Relaxed surfaces of Ca3Ru2O7 (Cmc21)

Miller indices refer to the conventional cell with roughly a = 19.5 Å, b = 5.4 Å, c = 5.6 Å. A slab's termination, or an adsorbate's site, needn't be the most stable one. Unless it was free, the lattice is the bulk crystal's, which may come from another functional.

A (100) slab with O added as an adsorbate (Ca6O15Ru4, net moment 8 μB), relaxed in RPBE with the first 14 atoms held:
25
Lattice="5.4799 0 0 0 5.6522 0 0 0 22.8556" pbc="T T F"
O 4.522 0.167 6.274
O 0.958 2.993 6.274
Ca 1.256 0.696 6.526
Ca 4.223 3.522 6.526
O 3.028 2.015 7.818
O 2.452 4.841 7.818
Ru 4.089 0.339 8.207
Ru 1.391 3.165 8.207
O 0.31 1.443 8.581
O 5.17 4.269 8.581
O 3.61 0.483 10.178
Ca 4.191 2.818 10.178
O 1.87 3.309 10.178
Ca 1.289 5.644 10.178
O 0.319 1.445 11.784
O 5.18 4.278 11.764
Ru 1.391 3.163 12.116
Ru 4.126 0.323 12.168
O 3.03 2.006 12.49
O 2.456 4.827 12.589
Ca 1.352 0.727 13.956
Ca 3.999 3.499 13.985
O 4.563 0.163 14.054
O 0.886 3.054 14.1
O 1.982 2.743 15.069

A (100) slab with CO added as an adsorbate (CCa6O15Ru4, net moment 8 μB), relaxed in RPBE with the first 14 atoms held:
26
Lattice="5.4799 0 0 0 5.6522 0 0 0 22.8556" pbc="T T F"
O 4.522 0.167 6.274
O 0.958 2.993 6.274
Ca 1.256 0.696 6.526
Ca 4.223 3.522 6.526
O 3.028 2.015 7.818
O 2.452 4.841 7.818
Ru 4.089 0.339 8.207
Ru 1.391 3.165 8.207
O 0.31 1.443 8.581
O 5.17 4.269 8.581
O 3.61 0.483 10.178
Ca 4.191 2.818 10.178
O 1.87 3.309 10.178
Ca 1.289 5.644 10.178
O 0.285 1.477 11.734
O 5.189 4.276 11.748
Ru 1.393 3.149 12.09
Ru 4.132 0.342 12.157
O 2.457 4.834 12.527
O 3.003 2.006 12.562
Ca 4.141 3.544 13.924
O 4.598 0.188 14.012
Ca 1.425 0.573 14.105
O 0.86 2.952 14.187
C 1.659 3.706 15.095
O 2.499 2.989 15.686

A (100) slab with CO added as an adsorbate (CCa6O15Ru4, net moment 8 μB), relaxed in RPBE with the first 14 atoms held:
26
Lattice="5.4799 0 0 0 5.6522 0 0 0 22.8556" pbc="T T F"
O 4.522 0.167 6.274
O 0.958 2.993 6.274
Ca 1.256 0.696 6.526
Ca 4.223 3.522 6.526
O 3.028 2.015 7.818
O 2.452 4.841 7.818
Ru 4.089 0.339 8.207
Ru 1.391 3.165 8.207
O 0.31 1.443 8.581
O 5.17 4.269 8.581
O 3.61 0.483 10.178
Ca 4.191 2.818 10.178
O 1.87 3.309 10.178
Ca 1.289 5.644 10.178
O 0.286 1.443 11.762
O 5.169 4.282 11.765
Ru 4.068 0.317 12.095
Ru 1.352 3.163 12.153
O 3.029 2.009 12.543
O 2.454 4.844 12.536
Ca 1.333 0.719 13.959
O 0.916 3.041 14.008
Ca 4.119 3.453 14.018
O 4.573 0.133 14.205
C 3.612 0.708 15.107
O 4.039 1.693 15.736
